Relaxed structures from a DFT study of an adlayer of Cp on Si-terminated TaSi2(10-12)

They can include metastable forms and reference structures, such as a clean host or a free molecule. Learned potentials proposed many of the starting structures, and made any amorphous part.

A slab (C30H30Si60Ta27), relaxed in rev-vdW-DF2 with the first 45 atoms held:
147
Lattice="14.3049 0 0 -4.6427 10.6756 0 0 0 25" pbc="T T F"
Si 10.787 1.638 6
Si 6.519 2.264 6.038
Si -0.298 5.197 6
Si 9.74 5.822 6.038
Si 2.923 8.755 6
Si -1.344 9.381 6.038
Si 13.721 0.529 6.488
Si 2.636 4.087 6.488
Si 5.857 7.646 6.488
Ta 8.317 0.564 6.88
Si 4.068 1.101 6.86
Ta 11.538 4.123 6.88
Si 7.289 4.66 6.86
Ta 0.454 7.681 6.88
Si 10.509 8.218 6.86
Ta 0.257 3.004 7.31
Ta 3.478 6.563 7.31
Ta 6.698 10.121 7.31
Ta 1.67 0.107 7.74
Ta 4.891 3.665 7.74
Ta 8.112 7.224 7.74
Si 9.069 3.049 7.759
Si -2.015 6.607 7.759
Si 1.205 10.166 7.759
Si 12.182 1.921 8.132
Si 1.098 5.48 8.132
Si 4.319 9.038 8.132
Si 6.761 2.045 8.581
Si 2.493 2.671 8.62
Si 9.981 5.604 8.581
Si 5.714 6.229 8.62
Si -1.103 9.162 8.581
Si 8.935 9.788 8.62
Si 9.695 0.936 9.069
Si -1.389 4.494 9.069
Si 1.831 8.053 9.069
Si 0.042 1.508 9.442
Si 3.263 5.067 9.442
Si 6.483 8.625 9.442
Ta 4.291 0.971 9.461
Ta 7.512 4.53 9.461
Ta 10.733 8.088 9.461
Ta 10.536 3.411 9.891
Ta -0.548 6.97 9.891
Ta 2.672 10.528 9.891
Ta 11.96 0.512 10.289
Si 5.051 3.448 10.305
Ta 0.875 4.07 10.289
Si 8.272 7.006 10.305
Ta 4.096 7.629 10.289
Si -2.812 10.565 10.305
Si 8.168 2.33 10.671
Si 11.389 5.888 10.671
Si 0.304 9.447 10.671
Si 12.792 3.074 11.121
Si 1.708 6.632 11.121
Si 4.928 10.191 11.121
Si 2.69 2.447 11.317
Si 5.91 6.006 11.317
Si 9.131 9.564 11.317
Si 5.629 1.364 11.787
Si 8.849 4.922 11.788
Si -2.235 8.48 11.787
Ta 0.281 1.427 12.01
Ta 3.502 4.985 12.01
Ta 6.723 8.544 12.01
Si 10.415 1.844 12.184
Si -0.668 5.402 12.183
Si 2.552 8.961 12.184
Ta 3.351 0.186 12.414
Ta 6.572 3.745 12.414
Ta 9.793 7.303 12.414
Ta 7.962 0.871 12.731
Ta 11.183 4.43 12.731
Ta 0.099 7.988 12.731
Si 12.213 0.332 12.909
Si 1.128 3.89 12.909
Si 4.35 7.448 12.909
Si 4.187 2.831 13.256
Si 7.408 6.39 13.256
Si -3.676 9.948 13.255
Si 8.901 3.172 13.613
Si -2.183 6.731 13.613
Si 1.037 10.29 13.614
Si 12.987 2.813 13.712
Si 1.902 6.37 13.711
Si 5.122 9.927 13.71
C 3.817 0.536 14.714
C 7.033 4.097 14.716
C 10.257 7.654 14.714
C 3.758 2.036 15.01
C 6.981 5.597 15.011
C 10.203 9.154 15.011
H 6.156 3.527 15.073
H 9.379 7.082 15.067
H -1.703 10.638 15.068
H 2.74 2.41 15.211
H 5.964 5.976 15.215
H 9.185 9.53 15.215
C 5.066 0.037 15.446
C 8.284 3.595 15.444
C -2.799 7.152 15.445
C 13.096 2.397 15.648
C 2.009 5.955 15.646
C 5.226 9.514 15.646
H 0.785 1.32 15.662
H 12.405 1.536 15.686
H 4.017 4.906 15.674
H 1.33 5.084 15.682
H 7.231 8.458 15.678
H 4.544 8.645 15.683
H 8.211 2.605 15.916
H 11.434 6.161 15.916
H 0.354 9.722 15.918
C 0.179 2.125 16.07
C 4.73 2.243 16.121
C 3.397 5.703 16.078
C 7.956 5.802 16.12
C 6.613 9.258 16.079
C -3.128 9.358 16.121
C 5.476 1.133 16.334
C 8.699 4.689 16.331
C -2.385 8.245 16.333
C 9.443 0.007 16.449
H 8.443 0.437 16.407
H 11.694 4.008 16.424
H 0.578 7.547 16.412
C 12.689 3.568 16.457
C 1.579 7.12 16.452
H 4.81 3.165 16.7
H 8.04 6.723 16.699
H -3.045 10.279 16.701
C 0.562 3.075 16.975
C 3.761 6.659 16.985
C 6.98 10.215 16.983
H 6.245 1.032 17.102
H 9.471 4.586 17.096
H -1.614 8.143 17.099
C 10.493 0.426 17.213
C -0.556 3.972 17.216
C 2.628 7.54 17.218
H 1.545 3.166 17.439
H 4.739 6.763 17.456
H 7.959 10.317 17.455
H 10.504 1.283 17.887
H -0.532 4.826 17.893
H 2.636 8.396 17.893

A slab (C30H30Si60Ta27), relaxed in rev-vdW-DF2 with the first 45 atoms held:
147
Lattice="14.3049 0 0 -4.6427 10.6756 0 0 0 25" pbc="T T F"
Si 10.787 1.638 6
Si 6.519 2.264 6.038
Si -0.298 5.197 6
Si 9.74 5.822 6.038
Si 2.923 8.755 6
Si -1.344 9.381 6.038
Si 13.721 0.529 6.488
Si 2.636 4.087 6.488
Si 5.857 7.646 6.488
Ta 8.317 0.564 6.88
Si 4.068 1.101 6.86
Ta 11.538 4.123 6.88
Si 7.289 4.66 6.86
Ta 0.454 7.681 6.88
Si 10.509 8.218 6.86
Ta 0.257 3.004 7.31
Ta 3.478 6.563 7.31
Ta 6.698 10.121 7.31
Ta 1.67 0.107 7.74
Ta 4.891 3.665 7.74
Ta 8.112 7.224 7.74
Si 9.069 3.049 7.759
Si -2.015 6.607 7.759
Si 1.205 10.166 7.759
Si 12.182 1.921 8.132
Si 1.098 5.48 8.132
Si 4.319 9.038 8.132
Si 6.761 2.045 8.581
Si 2.493 2.671 8.62
Si 9.981 5.604 8.581
Si 5.714 6.229 8.62
Si -1.103 9.162 8.581
Si 8.935 9.788 8.62
Si 9.695 0.936 9.069
Si -1.389 4.494 9.069
Si 1.831 8.053 9.069
Si 0.042 1.508 9.442
Si 3.263 5.067 9.442
Si 6.483 8.625 9.442
Ta 4.291 0.971 9.461
Ta 7.512 4.53 9.461
Ta 10.733 8.088 9.461
Ta 10.536 3.411 9.891
Ta -0.548 6.97 9.891
Ta 2.672 10.528 9.891
Ta 11.957 0.521 10.303
Si 5.046 3.46 10.298
Ta 0.867 4.08 10.289
Si 8.289 7.045 10.336
Ta 4.089 7.654 10.314
Si -2.817 10.561 10.326
Si 8.194 2.301 10.684
Si 11.399 5.896 10.68
Si 0.308 9.443 10.694
Si 12.776 3.087 11.149
Si 1.699 6.648 11.154
Si 4.923 10.268 11.18
Si 2.672 2.473 11.334
Si 5.908 6.031 11.288
Si 9.116 9.563 11.342
Si 5.655 1.343 11.737
Si 8.906 4.939 11.653
Si -2.223 8.448 11.792
Ta 0.271 1.432 12.012
Ta 3.503 4.987 11.987
Ta 6.696 8.543 11.998
Si -0.704 5.431 12.113
Si 10.378 1.919 12.163
Si 2.541 9.004 12.208
Ta 6.576 3.77 12.302
Ta 3.344 0.212 12.37
Ta 9.756 7.312 12.479
Ta 11.16 4.461 12.769
Ta 0.084 7.988 12.798
Si 12.187 0.357 12.932
Ta 7.915 0.951 12.922
Si 1.059 3.888 12.913
Si 4.29 7.345 12.928
Si 4.243 2.808 13.218
Si -3.626 9.903 13.237
Si 7.355 6.263 13.28
Si 8.87 3.41 13.501
Si 1.01 10.358 13.547
Si -2.098 6.725 13.604
Si 4.88 9.605 13.585
Si 1.751 6.177 13.738
Si 12.901 2.749 13.753
H 5.666 5.454 14.739
H 8.235 8.516 14.656
H 2.704 0.389 14.871
H 2.591 3.021 14.923
C 9.281 8.344 14.889
H 9.922 1.696 14.991
C 3.546 2.49 15.068
C 6.626 5.875 15.113
C -4.073 9.46 15.135
C 9.231 0.869 15.15
C 3.432 1.05 15.353
C 9.82 7.183 15.438
H 9.343 6.207 15.483
C 5.11 10.181 15.485
H -4.502 10.41 15.487
H 5.91 7.967 15.587
C 7.94 0.968 15.703
H 7.313 1.856 15.714
C -1.105 2.837 15.714
H -0.707 3.868 15.704
C 2.169 6.187 15.711
H 6.176 10.092 15.73
H 7.587 3.915 15.781
H 3.265 6.11 15.763
H 1.871 8.435 15.77
C -3.006 8.861 15.93
C 7.304 4.931 16.04
C 6.392 7.073 15.96
H 0.831 1.714 16.111
C 4.457 3.003 16.099
C -3.238 7.513 16.074
C 1.533 7.463 16.109
H 11.027 3.3 16.21
H 4.743 4.046 16.219
C -0.226 1.837 16.345
H -2.138 9.396 16.304
C 4.268 0.739 16.4
C 11.902 2.681 16.41
H 1.598 4.096 16.403
C 1.367 5.158 16.392
C 4.104 9.605 16.374
C 3.035 10.456 16.465
H -2.599 6.802 16.596
H 4.168 8.614 16.821
H -0.21 10.422 16.819
C 4.89 1.952 16.866
C 0.421 7.19 16.859
C 0.322 5.763 17.044
H 2.115 10.264 17.013
C 6.886 6.857 17.21
H -0.291 7.921 17.241
C 13.352 1.124 17.26
C 12 1.646 17.296
C 7.449 5.522 17.261
H -0.45 5.252 17.62
H 5.583 2.019 17.704
H 13.719 0.294 17.864
H 11.2 1.268 17.933
H 6.878 7.568 18.037
H 7.907 5.066 18.139

A slab (C35H35Si60Ta27), relaxed in rev-vdW-DF2 with the first 45 atoms held:
157
Lattice="14.3049 0 0 -4.6427 10.6756 0 0 0 25" pbc="T T F"
Si 10.787 1.638 6
Si 6.519 2.264 6.038
Si -0.298 5.197 6
Si 9.74 5.822 6.038
Si 2.923 8.755 6
Si -1.344 9.381 6.038
Si 13.721 0.529 6.488
Si 2.636 4.087 6.488
Si 5.857 7.646 6.488
Ta 8.317 0.564 6.88
Si 4.068 1.101 6.86
Ta 11.538 4.123 6.88
Si 7.289 4.66 6.86
Ta 0.454 7.681 6.88
Si 10.509 8.218 6.86
Ta 0.257 3.004 7.31
Ta 3.478 6.563 7.31
Ta 6.698 10.121 7.31
Ta 1.67 0.107 7.74
Ta 4.891 3.665 7.74
Ta 8.112 7.224 7.74
Si 9.069 3.049 7.759
Si -2.015 6.607 7.759
Si 1.205 10.166 7.759
Si 12.182 1.921 8.132
Si 1.098 5.48 8.132
Si 4.319 9.038 8.132
Si 6.761 2.045 8.581
Si 2.493 2.671 8.62
Si 9.981 5.604 8.581
Si 5.714 6.229 8.62
Si -1.103 9.162 8.581
Si 8.935 9.788 8.62
Si 9.695 0.936 9.069
Si -1.389 4.494 9.069
Si 1.831 8.053 9.069
Si 0.042 1.508 9.442
Si 3.263 5.067 9.442
Si 6.483 8.625 9.442
Ta 4.291 0.971 9.461
Ta 7.512 4.53 9.461
Ta 10.733 8.088 9.461
Ta 10.536 3.411 9.891
Ta -0.548 6.97 9.891
Ta 2.672 10.528 9.891
Ta 11.956 0.516 10.29
Si 5.056 3.456 10.306
Ta 0.877 4.079 10.296
Si 8.281 7.007 10.318
Ta 4.095 7.635 10.288
Si -2.813 10.559 10.303
Si 8.173 2.325 10.664
Si 11.393 5.893 10.673
Si 0.319 9.438 10.679
Si 12.788 3.068 11.123
Si 1.7 6.641 11.138
Si 4.918 10.205 11.112
Si 2.678 2.447 11.313
Si 5.905 6.004 11.304
Si 9.115 9.559 11.275
Si 5.626 1.367 11.808
Si 8.825 4.917 11.802
Si -2.207 8.48 11.786
Ta 0.27 1.408 12.009
Ta 3.482 4.978 12.01
Ta 6.702 8.543 11.985
Si -0.689 5.431 12.163
Si 2.575 9.006 12.216
Si 10.408 1.864 12.254
Ta 3.351 0.192 12.399
Ta 6.535 3.755 12.419
Ta 9.771 7.332 12.41
Ta 7.972 0.891 12.746
Ta 11.156 4.425 12.726
Ta 0.112 7.998 12.763
Si 12.216 0.364 12.923
Si 1.128 3.933 12.923
Si 4.35 7.454 12.891
Si 7.41 6.38 13.238
Si -3.635 9.911 13.207
Si 4.165 2.806 13.261
Si 8.893 3.23 13.619
Si -2.168 6.658 13.566
Si 5.197 9.951 13.648
Si 1.036 10.328 13.597
Si -1.216 2.934 13.707
Si 2.053 6.516 13.748
H 9.75 7.222 14.572
C 3.722 0.471 14.718
C 6.707 4.249 14.693
C 9.591 8.325 14.735
C 3.653 1.982 14.984
C 6.883 5.748 14.998
H 2.615 2.321 15.143
C -3.606 9.223 15.11
H 5.823 3.866 15.23
H 5.926 6.264 15.193
H -2.572 8.873 15.168
H -1.735 10.626 15.239
H 7.648 0.553 15.31
C 7.96 3.618 15.322
H 7.448 8.406 15.252
C 5.06 0.047 15.39
H -1.167 5.548 15.371
H 0.204 7.821 15.402
H 4.061 8.789 15.415
C 8.449 8.803 15.389
H -0.606 1.445 15.488
H 3.351 4.245 15.51
C -1.664 6.536 15.473
C -0.974 2.474 15.607
C 4.675 9.695 15.565
H 7.772 2.614 15.718
C 2.181 6.156 15.697
C 8.533 0.237 15.876
H 1.167 5.738 15.852
C -0.743 7.609 15.909
H 0.386 9.746 15.88
H 11.129 2.067 16.033
C 3.258 5.199 16.009
C 4.579 2.203 16.138
H 1.009 3.457 16.15
C 7.851 5.796 16.132
C -4.138 10.135 16.082
C 8.805 9.89 16.217
C 5.39 1.141 16.32
C 12.039 2.59 16.324
C 8.456 4.601 16.302
C -0.052 3.344 16.367
H 10.732 5.849 16.481
C -2.727 6.531 16.493
H 1.074 0.239 16.588
C 2.467 7.314 16.582
H 8.065 6.687 16.724
H 1.86 8.213 16.667
C 5.614 9.58 16.689
H 4.589 3.096 16.76
H 8.113 10.462 16.831
C 4.091 5.737 16.948
H 6.281 8.739 16.855
C 9.029 0.811 17.015
H 6.141 1.056 17.107
H 9.217 4.375 17.051
C -1.229 8.177 17.055
C 3.587 7.044 17.314
C 12.194 3.46 17.367
C -0.737 3.921 17.4
H 4.997 5.283 17.352
C -2.451 7.494 17.423
H 8.686 1.732 17.486
C 5.443 10.644 17.529
H -0.79 9.007 17.61
H 4.039 7.708 18.049
H 11.42 3.771 18.068
H -0.328 4.622 18.128
H -3.052 7.729 18.301
H 10.636 0.157 18.451

A slab (C35H35Si60Ta27), relaxed in rev-vdW-DF2 with the first 45 atoms held:
157
Lattice="14.3049 0 0 -4.6427 10.6756 0 0 0 25" pbc="T T F"
Si 10.787 1.638 6
Si 6.519 2.264 6.038
Si -0.298 5.197 6
Si 9.74 5.822 6.038
Si 2.923 8.755 6
Si -1.344 9.381 6.038
Si 13.721 0.529 6.488
Si 2.636 4.087 6.488
Si 5.857 7.646 6.488
Ta 8.317 0.564 6.88
Si 4.068 1.101 6.86
Ta 11.538 4.123 6.88
Si 7.289 4.66 6.86
Ta 0.454 7.681 6.88
Si 10.509 8.218 6.86
Ta 0.257 3.004 7.31
Ta 3.478 6.563 7.31
Ta 6.698 10.121 7.31
Ta 1.67 0.107 7.74
Ta 4.891 3.665 7.74
Ta 8.112 7.224 7.74
Si 9.069 3.049 7.759
Si -2.015 6.607 7.759
Si 1.205 10.166 7.759
Si 12.182 1.921 8.132
Si 1.098 5.48 8.132
Si 4.319 9.038 8.132
Si 6.761 2.045 8.581
Si 2.493 2.671 8.62
Si 9.981 5.604 8.581
Si 5.714 6.229 8.62
Si -1.103 9.162 8.581
Si 8.935 9.788 8.62
Si 9.695 0.936 9.069
Si -1.389 4.494 9.069
Si 1.831 8.053 9.069
Si 0.042 1.508 9.442
Si 3.263 5.067 9.442
Si 6.483 8.625 9.442
Ta 4.291 0.971 9.461
Ta 7.512 4.53 9.461
Ta 10.733 8.088 9.461
Ta 10.536 3.411 9.891
Ta -0.548 6.97 9.891
Ta 2.672 10.528 9.891
Ta 11.946 0.519 10.277
Si 5.071 3.45 10.336
Ta 0.879 4.077 10.302
Si 8.278 7.009 10.327
Ta 4.093 7.632 10.295
Si -2.813 10.559 10.301
Si 8.179 2.325 10.683
Si 11.402 5.878 10.662
Si 0.313 9.45 10.686
Si 12.788 3.077 11.137
Si 1.702 6.633 11.141
Si 4.919 10.243 11.126
Si 9.108 9.549 11.23
Si 2.675 2.443 11.325
Si 5.911 6.024 11.331
Si 8.881 4.921 11.707
Si 5.623 1.351 11.82
Si -2.194 8.482 11.786
Ta 0.258 1.406 12.004
Ta 3.485 4.971 12.008
Ta 6.711 8.551 11.979
Si -0.729 5.422 12.126
Si 10.392 1.866 12.207
Si 2.568 9.026 12.215
Ta 3.329 0.185 12.421
Ta 6.58 3.788 12.428
Ta 9.823 7.322 12.403
Ta 11.153 4.436 12.743
Ta 7.944 0.937 12.835
Ta 0.121 7.99 12.752
Si 12.209 0.351 12.879
Si 1.062 3.922 12.945
Si 4.277 7.367 12.91
Si 4.206 2.791 13.247
Si -3.77 9.862 13.174
Si 7.487 6.397 13.255
Si 4.943 9.674 13.539
Si 8.959 3.321 13.552
Si 12.996 2.813 13.75
Si -2.088 6.669 13.653
Si 1.002 10.292 13.663
Si 1.895 6.329 13.768
H 9.754 7.615 14.507
H 5.371 4.521 14.644
C 3.665 0.48 14.705
C 9.869 8.75 14.689
C 3.743 1.981 14.985
H 7.664 9.156 14.992
H 2.747 0.047 15.134
H 7.523 0.901 15.121
C 6.342 4.79 15.063
H 2.746 2.416 15.162
C 6.803 6.188 15.158
H 6.051 6.987 15.191
H -1.183 5.339 15.34
C 8.565 0.647 15.404
H 1.024 1.342 15.371
C 8.669 9.251 15.39
C 0.245 10.559 15.444
H -2.295 8.73 15.486
C 4.424 9.933 15.48
H 12.681 1.304 15.576
C 13.267 2.237 15.627
C -1.752 6.266 15.572
C -3.327 9.027 15.642
H 3.714 9.101 15.565
C 2.114 6.083 15.725
H 3.223 4.13 15.839
C 0.393 2.027 15.931
C 7.153 4.016 15.882
H 10.497 5.356 15.856
H 0.057 9.572 15.892
H 7.067 2.943 16.015
H 1.11 5.677 15.954
C 4.678 2.101 16.139
C 9.419 1.443 16.157
C 3.181 5.162 16.157
C 7.855 6.172 16.164
H 9.348 2.52 16.285
C 11.298 5.947 16.296
C 5.312 0.933 16.388
C 2.43 7.346 16.438
H 0.004 7.486 16.364
H 1.853 8.267 16.371
C 5.568 9.985 16.369
C -0.991 7.098 16.541
H 8.39 7.052 16.514
C 8.07 4.871 16.564
C 9.048 9.78 16.593
C 10.423 0.621 16.747
H 4.833 3.018 16.705
C 12.808 3.179 16.675
H 6.159 9.12 16.665
C -3.831 9.662 16.74
H 11.787 3.536 16.775
C 0.742 2.806 16.996
C 4.028 5.805 17.01
H 6.034 0.773 17.192
C 3.56 7.163 17.183
H 8.815 4.544 17.289
H 8.389 10.238 17.33
H 11.214 0.989 17.398
H 1.734 2.884 17.442
C -0.435 3.522 17.46
H 4.92 5.389 17.48
C 11.337 6.51 17.534
H -3.25 10.027 17.586
C -1.707 7.212 17.692
H 4.043 7.917 17.806
H -0.456 4.223 18.294
H 10.554 6.458 18.292
H -1.397 7.752 18.587

A slab (C35H35Si60Ta27), relaxed in rev-vdW-DF2 with the first 45 atoms held:
157
Lattice="14.3049 0 0 -4.6427 10.6756 0 0 0 25" pbc="T T F"
Si 10.787 1.638 6
Si 6.519 2.264 6.038
Si -0.298 5.197 6
Si 9.74 5.822 6.038
Si 2.923 8.755 6
Si -1.344 9.381 6.038
Si 13.721 0.529 6.488
Si 2.636 4.087 6.488
Si 5.857 7.646 6.488
Ta 8.317 0.564 6.88
Si 4.068 1.101 6.86
Ta 11.538 4.123 6.88
Si 7.289 4.66 6.86
Ta 0.454 7.681 6.88
Si 10.509 8.218 6.86
Ta 0.257 3.004 7.31
Ta 3.478 6.563 7.31
Ta 6.698 10.121 7.31
Ta 1.67 0.107 7.74
Ta 4.891 3.665 7.74
Ta 8.112 7.224 7.74
Si 9.069 3.049 7.759
Si -2.015 6.607 7.759
Si 1.205 10.166 7.759
Si 12.182 1.921 8.132
Si 1.098 5.48 8.132
Si 4.319 9.038 8.132
Si 6.761 2.045 8.581
Si 2.493 2.671 8.62
Si 9.981 5.604 8.581
Si 5.714 6.229 8.62
Si -1.103 9.162 8.581
Si 8.935 9.788 8.62
Si 9.695 0.936 9.069
Si -1.389 4.494 9.069
Si 1.831 8.053 9.069
Si 0.042 1.508 9.442
Si 3.263 5.067 9.442
Si 6.483 8.625 9.442
Ta 4.291 0.971 9.461
Ta 7.512 4.53 9.461
Ta 10.733 8.088 9.461
Ta 10.536 3.411 9.891
Ta -0.548 6.97 9.891
Ta 2.672 10.528 9.891
Ta 11.956 0.516 10.29
Si 5.056 3.456 10.305
Ta 0.877 4.079 10.296
Si 8.281 7.007 10.318
Ta 4.095 7.635 10.288
Si -2.813 10.559 10.303
Si 8.172 2.326 10.664
Si 11.393 5.893 10.673
Si 0.319 9.437 10.679
Si 12.788 3.069 11.123
Si 1.7 6.641 11.138
Si 4.919 10.206 11.113
Si 2.678 2.447 11.312
Si 5.905 6.004 11.304
Si 9.115 9.559 11.276
Si 5.627 1.367 11.807
Si 8.826 4.917 11.802
Si -2.206 8.48 11.786
Ta 0.271 1.408 12.009
Ta 3.482 4.978 12.01
Ta 6.702 8.543 11.986
Si -0.689 5.431 12.163
Si 2.575 9.005 12.216
Si 10.409 1.863 12.253
Ta 3.352 0.193 12.398
Ta 6.536 3.755 12.419
Ta 9.771 7.332 12.411
Ta 7.972 0.891 12.745
Ta 11.156 4.425 12.725
Ta 0.113 7.998 12.764
Si 12.216 0.364 12.923
Si 1.128 3.932 12.922
Si 4.35 7.453 12.891
Si 7.41 6.381 13.238
Si -3.634 9.912 13.207
Si 4.165 2.805 13.26
Si 8.893 3.229 13.617
Si -2.169 6.657 13.567
Si 1.036 10.329 13.595
Si -1.218 2.932 13.707
Si 2.054 6.516 13.748
Si 5.193 9.947 13.65
H 9.751 7.222 14.573
C 3.728 0.468 14.718
C 6.711 4.248 14.694
C 9.591 8.324 14.736
C 3.655 1.979 14.984
C 6.886 5.747 14.999
H 2.616 2.316 15.143
C -3.606 9.224 15.109
H 5.827 3.863 15.231
H 5.929 6.262 15.195
H -2.572 8.874 15.168
H -1.728 10.62 15.237
H 7.653 0.554 15.316
C 7.965 3.617 15.322
H 7.449 8.406 15.253
C 5.067 0.049 15.39
H -1.163 5.552 15.371
H 0.208 7.824 15.391
H 4.056 8.786 15.419
C 8.449 8.803 15.389
H -0.611 1.446 15.491
H 3.357 4.246 15.5
C -1.66 6.539 15.473
C -0.975 2.478 15.608
C 4.673 9.69 15.569
H 7.778 2.613 15.721
C 2.181 6.153 15.697
C 8.537 0.235 15.881
H 1.169 5.733 15.85
C -0.738 7.615 15.901
H 0.398 9.747 15.881
H 11.128 2.08 16.043
C 3.261 5.197 16.005
C 4.58 2.203 16.137
H 1.014 3.452 16.145
C 7.856 5.796 16.131
C -4.138 10.137 16.08
C 8.805 9.892 16.216
C 5.395 1.144 16.32
C 12.041 2.6 16.33
C 8.462 4.601 16.301
C -0.047 3.343 16.365
H 10.74 5.855 16.49
C -2.719 6.537 16.497
H 1.073 0.244 16.583
C 2.466 7.308 16.587
H 8.07 6.687 16.722
H 1.856 8.204 16.677
C 5.615 9.572 16.69
H 4.587 3.096 16.76
H 8.113 10.464 16.829
C 4.093 5.733 16.946
H 6.278 8.728 16.855
C 9.038 0.808 17.018
H 9.225 4.377 17.049
C -1.221 8.186 17.047
H 6.146 1.061 17.106
H 5 5.279 17.347
C 3.586 7.036 17.318
C 12.204 3.468 17.372
C -0.725 3.923 17.401
C -2.441 7.503 17.422
H 8.7 1.731 17.488
C 5.45 10.637 17.53
H -0.781 9.018 17.598
H 11.433 3.78 18.077
H -0.31 4.622 18.128
H 4.036 7.698 18.057
H -3.038 7.742 18.302
H 10.647 0.149 18.449

A slab (C35H35Si60Ta27), relaxed in rev-vdW-DF2 with the first 45 atoms held:
157
Lattice="14.3049 0 0 -4.6427 10.6756 0 0 0 25" pbc="T T F"
Si 10.787 1.638 6
Si 6.519 2.264 6.038
Si -0.298 5.197 6
Si 9.74 5.822 6.038
Si 2.923 8.755 6
Si -1.344 9.381 6.038
Si 13.721 0.529 6.488
Si 2.636 4.087 6.488
Si 5.857 7.646 6.488
Ta 8.317 0.564 6.88
Si 4.068 1.101 6.86
Ta 11.538 4.123 6.88
Si 7.289 4.66 6.86
Ta 0.454 7.681 6.88
Si 10.509 8.218 6.86
Ta 0.257 3.004 7.31
Ta 3.478 6.563 7.31
Ta 6.698 10.121 7.31
Ta 1.67 0.107 7.74
Ta 4.891 3.665 7.74
Ta 8.112 7.224 7.74
Si 9.069 3.049 7.759
Si -2.015 6.607 7.759
Si 1.205 10.166 7.759
Si 12.182 1.921 8.132
Si 1.098 5.48 8.132
Si 4.319 9.038 8.132
Si 6.761 2.045 8.581
Si 2.493 2.671 8.62
Si 9.981 5.604 8.581
Si 5.714 6.229 8.62
Si -1.103 9.162 8.581
Si 8.935 9.788 8.62
Si 9.695 0.936 9.069
Si -1.389 4.494 9.069
Si 1.831 8.053 9.069
Si 0.042 1.508 9.442
Si 3.263 5.067 9.442
Si 6.483 8.625 9.442
Ta 4.291 0.971 9.461
Ta 7.512 4.53 9.461
Ta 10.733 8.088 9.461
Ta 10.536 3.411 9.891
Ta -0.548 6.97 9.891
Ta 2.672 10.528 9.891
Ta 11.945 0.523 10.292
Si 5.075 3.452 10.344
Ta 0.88 4.081 10.295
Si 8.281 6.997 10.326
Ta 4.094 7.633 10.284
Si -2.818 10.556 10.298
Si 8.178 2.327 10.689
Si 11.398 5.875 10.667
Si 0.317 9.452 10.686
Si 12.794 3.077 11.136
Si 1.706 6.646 11.136
Si 4.9 10.203 11.12
Si 9.095 9.539 11.228
Si 2.675 2.445 11.315
Si 5.904 6.003 11.321
Si 8.87 4.899 11.747
Si 5.618 1.353 11.832
Si -2.203 8.473 11.788
Ta 0.258 1.393 12.007
Ta 3.478 4.978 12.004
Ta 6.697 8.531 11.974
Si -0.717 5.427 12.133
Si 10.382 1.881 12.172
Si 2.578 9.025 12.257
Ta 3.318 0.184 12.408
Ta 9.816 7.316 12.404
Ta 6.578 3.776 12.465
Ta 11.161 4.423 12.749
Ta 0.111 7.993 12.744
Ta 7.95 0.924 12.827
Si 12.204 0.431 12.911
Si 1.098 3.937 12.919
Si 4.338 7.44 12.889
Si 7.464 6.389 13.243
Si -3.779 9.844 13.172
Si 4.176 2.8 13.255
Si 8.994 3.271 13.603
Si 5.272 10.015 13.593
Si 1.992 6.441 13.745
Si -2.093 6.654 13.656
Si 0.978 10.299 13.657
Si -1.212 2.92 13.762
H 9.747 7.571 14.517
C 3.632 0.486 14.689
H 5.195 4.682 14.725
C 9.812 8.707 14.677
C 3.654 1.984 14.982
C 6.237 4.82 14.992
H 7.605 9.063 14.977
H 2.718 0.031 15.094
H 7.496 0.56 15.141
H 2.631 2.377 15.129
C 6.829 6.164 15.166
H 6.166 7.026 15.297
H 4.084 8.9 15.348
C 8.611 9.223 15.349
H -0.262 1.371 15.385
H -1.085 5.398 15.355
C 0.216 10.597 15.437
H -2.349 8.778 15.453
C 4.648 9.84 15.477
C -0.774 2.323 15.593
C -1.692 6.304 15.578
C -3.38 9.091 15.585
C 8.444 0.368 15.677
H 6.883 2.843 15.721
C 7.066 3.91 15.651
C 2.126 6.185 15.705
H 11.403 1.615 15.945
H 3.123 4.169 15.874
H 10.637 5.269 15.94
H 1.089 5.852 15.894
H 0.051 9.605 15.879
C 7.962 5.975 16.052
C 4.556 2.119 16.162
H 1.048 3.535 16.225
C 3.115 5.204 16.189
C 12.235 2.218 16.297
C 8.125 4.626 16.291
C 11.387 5.953 16.33
H 0.014 7.639 16.291
H 1.97 8.388 16.319
C 5.231 0.973 16.401
C 0.012 3.269 16.415
H 8.602 6.776 16.416
C 2.485 7.433 16.423
C -0.964 7.22 16.493
C 8.987 9.875 16.497
C -3.89 9.814 16.631
C 5.563 9.841 16.621
H 4.675 3.032 16.742
C 8.874 1.024 16.804
H 6.302 9.069 16.823
H 8.932 4.171 16.864
C 3.958 5.804 17.078
H 5.946 0.825 17.212
H 8.459 1.942 17.218
C 3.563 7.189 17.224
H 8.318 10.394 17.182
C 9.946 0.264 17.398
C 12.251 3.051 17.379
H -3.307 10.265 17.435
C -0.756 3.689 17.464
C 11.397 6.597 17.531
H 4.803 5.34 17.587
C -1.685 7.372 17.638
H 4.059 7.918 17.863
H 11.422 3.236 18.062
H -0.457 4.405 18.23
H 10.465 0.536 18.316
H 10.626 6.539 18.3
H -1.402 7.982 18.497
